Relaxed structures from a DFT study of these cases:
- pseudomorphic Hf on bare TiN(100)
- Hf (P63/mmc)

They can include metastable forms and reference structures, such as a clean host or a free molecule. Learned potentials proposed many of the starting structures, and made any amorphous part.

Whole layers (HfN8Ti8, net moment 0.7 μB), relaxed in r2SCAN+rVV10 with the first 4 atoms held:
17
Lattice="2.4854 -1.6569 0 1.6569 2.4854 0 0 0 36.8" pbc="T T F"
Ti 0 0 2
N 2.071 0.414 2
N 0 0 4.112
Ti 2.071 0.414 4.112
Ti 0 0 6.22
N 2.071 0.414 6.234
N 0 0 8.317
Ti 2.071 0.414 8.367
Ti 0 0 10.435
N 2.071 0.414 10.453
Ti 2.071 0.414 12.527
N 0 0 12.566
Ti 0 0 14.708
N 2.071 0.414 14.659
Ti 2.071 0.414 16.729
N 0 0 16.793
Hf 0 0 18.936

Whole layers (HfN8Ti8, net moment 0.4 μB), relaxed in r2SCAN+rVV10 with the first 4 atoms held:
17
Lattice="2.4854 -1.6569 0 1.6569 2.4854 0 0 0 36.8" pbc="T T F"
Ti 0 0 2
N 2.071 0.414 2
N 0 0 4.112
Ti 2.071 0.414 4.112
Ti 2.485 -1.657 6.239
N 2.071 0.414 6.23
N 2.485 -1.657 8.328
Ti 2.071 0.415 8.362
Ti 2.485 -1.656 10.428
N 2.07 0.415 10.47
N 2.484 -1.656 12.566
Ti 2.07 0.415 12.581
N 2.07 0.415 14.648
Ti 2.484 -1.656 14.69
Ti 2.07 0.415 16.681
N 2.484 -1.656 17.084
Hf 3.312 -0.413 19.05

Whole layers (HfN8Ti8, net moment 0.4 μB), relaxed in r2SCAN+rVV10 with the first 4 atoms held:
17
Lattice="2.4854 -1.6569 0 1.6569 2.4854 0 0 0 36.8" pbc="T T F"
Ti 0 0 2
N 2.071 0.414 2
N 0 0 4.112
Ti 2.071 0.414 4.112
Ti 0 0 6.239
N 2.071 0.414 6.23
N 0 0 8.328
Ti 2.071 0.414 8.362
Ti 0 0 10.428
N 2.071 0.414 10.47
N 0 0 12.566
Ti 2.071 0.414 12.581
N 2.071 0.414 14.648
Ti 0 0 14.69
Ti 2.071 0.414 16.681
N 0 0 17.084
Hf 1.243 -0.828 19.05

Whole layers (HfN8Ti8, net moment 0.4 μB), relaxed in PBEsol with the first 4 atoms held:
17
Lattice="2.4854 -1.6569 0 1.6569 2.4854 0 0 0 36.8" pbc="T T F"
Ti 0 0 2
N 2.071 0.414 2
N 0 0 4.112
Ti 2.071 0.414 4.112
Ti 0 0 6.206
N 2.071 0.414 6.215
N 0 0 8.286
Ti 2.071 0.414 8.333
Ti 0 0 10.387
N 2.071 0.414 10.411
N 0 0 12.503
Ti 2.071 0.414 12.476
Ti 0 0 14.63
N 2.071 0.414 14.582
Ti 2.071 0.415 16.613
N 2.485 -1.657 16.726
Hf 0.001 0 18.84

Whole layers (HfN8Ti8, net moment 0.3 μB), relaxed in rev-vdW-DF2 with the first 4 atoms held:
17
Lattice="2.4854 -1.6569 0 1.6569 2.4854 0 0 0 36.8" pbc="T T F"
Ti 0 0 2
N 2.071 0.414 2
N 0 0 4.112
Ti 2.071 0.414 4.112
Ti 0 0 6.226
N 2.071 0.414 6.238
N 0 0 8.325
Ti 2.071 0.414 8.375
Ti 0 0 10.445
N 2.071 0.414 10.468
Ti 2.071 0.414 12.55
N 0 0 12.58
Ti 0 0 14.726
N 2.071 0.414 14.675
Ti 2.071 0.414 16.726
N 0 0 16.84
Hf 0 0 18.98

Whole layers (HfN8Ti8, net moment 0.5 μB), relaxed in RPBE with the first 4 atoms held:
17
Lattice="2.4854 -1.6569 0 1.6569 2.4854 0 0 0 36.8" pbc="T T F"
Ti 0 0 2
N 2.071 0.414 2
N 0 0 4.112
Ti 2.071 0.414 4.112
Ti 0 0 6.258
N 2.071 0.414 6.276
N 0 0 8.391
Ti 2.071 0.414 8.447
Ti 0 0 10.544
N 2.071 0.414 10.567
N 0 0 12.713
Ti 2.071 0.414 12.674
N 2.071 0.414 14.84
Ti 0 0 14.896
Ti 2.071 0.414 16.925
N 0 0 17.036
Hf 0 0 19.204

Whole layers (Hf2N8Ti8, net moment 0.6 μB), relaxed in r2SCAN+rVV10 with the first 4 atoms held:
18
Lattice="2.4854 -1.6569 0 1.6569 2.4854 0 0 0 36.8" pbc="T T F"
Ti 0 0 2
N 2.071 0.414 2
N 0 0 4.112
Ti 2.071 0.414 4.112
N 2.07 0.412 6.231
Ti 1.656 2.483 6.235
N 1.655 2.482 8.324
Ti 2.069 0.411 8.363
Ti 1.653 2.48 10.427
N 2.068 0.409 10.469
Ti 2.067 0.408 12.568
N 1.653 2.479 12.559
N 2.066 0.407 14.664
Ti 1.652 2.478 14.701
Ti 2.066 0.406 16.691
N 1.652 2.477 16.852
Hf 1.652 2.478 19.083
Hf 2.066 0.407 21.244

Whole layers (Hf2N8Ti8, net moment 0.5 μB), relaxed in PBEsol with the first 4 atoms held:
18
Lattice="2.4854 -1.6569 0 1.6569 2.4854 0 0 0 36.8" pbc="T T F"
Ti 0 0 2
N 2.071 0.414 2
N 0 0 4.112
Ti 2.071 0.414 4.112
Ti 0 0 6.218
N 2.071 0.414 6.213
N 0 0 8.293
Ti 2.071 0.414 8.329
Ti 0 0 10.384
N 2.071 0.414 10.422
N 0.001 0 12.5
Ti 2.072 0.414 12.508
Ti 0.001 0 14.622
N 2.072 0.415 14.59
Ti 2.072 0.415 16.598
N 0.001 0 16.767
Hf 0.001 0 18.975
Hf 2.072 0.415 21.122

Whole layers (Hf2N8Ti8, net moment 0.4 μB), relaxed in rev-vdW-DF2 with the first 4 atoms held:
18
Lattice="2.4854 -1.6569 0 1.6569 2.4854 0 0 0 36.8" pbc="T T F"
Ti 0 0 2
N 2.071 0.414 2
N 0 0 4.112
Ti 2.071 0.414 4.112
Ti 0 0 6.238
N 2.071 0.414 6.235
N 0 0 8.332
Ti 2.071 0.414 8.371
Ti 0 0 10.44
N 2.071 0.414 10.481
N 0 0 12.576
Ti 2.071 0.414 12.585
Ti 0 0 14.718
N 2.071 0.414 14.685
Ti 2.071 0.414 16.711
N 0 0 16.882
Hf 0 0 19.113
Hf 2.071 0.414 21.289

Whole layers (Hf2N8Ti8, net moment 0.5 μB), relaxed in RPBE with the first 4 atoms held:
18
Lattice="2.4854 -1.6569 0 1.6569 2.4854 0 0 0 36.8" pbc="T T F"
Ti 0 0 2
N 2.071 0.414 2
N 0 0 4.112
Ti 2.071 0.414 4.112
Ti 0.001 0 6.273
N 2.072 0.415 6.273
N 0.002 0.001 8.396
Ti 2.073 0.415 8.443
Ti 0.002 0.001 10.533
N 2.073 0.415 10.583
N 0.003 0.001 12.706
Ti 2.074 0.416 12.717
N 2.075 0.416 14.847
Ti 0.004 0.002 14.88
Ti 2.075 0.416 16.9
N 0.004 0.002 17.085
Hf 0.004 0.002 19.357
Hf 2.075 0.416 21.577

Whole layers (Hf3N8Ti8, net moment 0.1 μB), relaxed in r2SCAN+rVV10 with the first 4 atoms held:
19
Lattice="2.4854 -1.6569 0 1.6569 2.4854 0 0 0 36.8" pbc="T T F"
Ti 0 0 2
N 2.071 0.414 2
N 0 0 4.112
Ti 2.071 0.414 4.112
Ti 0 0 6.228
N 2.071 0.414 6.232
N 0 0 8.322
Ti 2.071 0.414 8.362
Ti 0 0 10.433
N 2.071 0.414 10.46
Ti 2.071 0.414 12.549
N 0 0 12.563
Ti 0 0 14.704
N 2.071 0.414 14.666
Ti 2.071 0.414 16.721
N 0 0 16.814
Hf 0 0 19.014
Hf 2.071 0.415 21.578
Hf 0 0 23.715

Whole layers (Hf3N8Ti8), relaxed in PBEsol with the first 4 atoms held:
19
Lattice="2.4854 -1.6569 0 1.6569 2.4854 0 0 0 36.8" pbc="T T F"
Ti 0 0 2
N 2.071 0.414 2
N 0 0 4.112
Ti 2.071 0.414 4.112
Ti 0 0 6.213
N 2.071 0.414 6.213
N 0 0 8.292
Ti 2.071 0.414 8.328
Ti 0 0 10.388
N 2.071 0.414 10.416
N 0 0 12.501
Ti 2.071 0.414 12.497
Ti 0 0 14.623
N 2.071 0.414 14.59
Ti 2.071 0.414 16.612
N 0 0 16.747
Hf 1.657 2.485 18.926
Hf 2.073 0.414 21.355
Hf 0.001 0 23.47

Whole layers (Hf3N8Ti8), relaxed in rev-vdW-DF2 with the first 4 atoms held:
19
Lattice="2.4854 -1.6569 0 1.6569 2.4854 0 0 0 36.8" pbc="T T F"
Ti 0 0 2
N 2.071 0.414 2
N 0 0 4.112
Ti 2.071 0.414 4.112
Ti 0 0 6.234
N 2.071 0.414 6.236
N 0 0 8.331
Ti 2.071 0.414 8.37
Ti 0 0 10.445
N 2.071 0.414 10.475
N 0 0 12.579
Ti 2.071 0.414 12.573
Ti 0 0 14.72
N 2.071 0.414 14.685
Ti 2.071 0.414 16.729
N 0 0 16.861
Hf 0 0 19.061
Hf 2.072 0.415 21.539
Hf 0.001 0.001 23.677

Whole layers (Hf3N8Ti8, net moment 0.1 μB), relaxed in RPBE with the first 4 atoms held:
19
Lattice="2.4854 -1.6569 0 1.6569 2.4854 0 0 0 36.8" pbc="T T F"
Ti 0 0 2
N 2.071 0.414 2
N 0 0 4.112
Ti 2.071 0.414 4.112
Ti 0 0 6.268
N 2.071 0.414 6.274
N 0 0 8.397
Ti 2.071 0.414 8.443
Ti 0 0 10.543
N 2.071 0.414 10.574
N 0 0 12.711
Ti 2.071 0.414 12.7
N 2.071 0.414 14.848
Ti 0 0 14.89
Ti 2.071 0.414 16.929
N 0 0 17.051
Hf 0 0 19.275
Hf 2.071 0.414 21.938
Hf 0 0 24.118
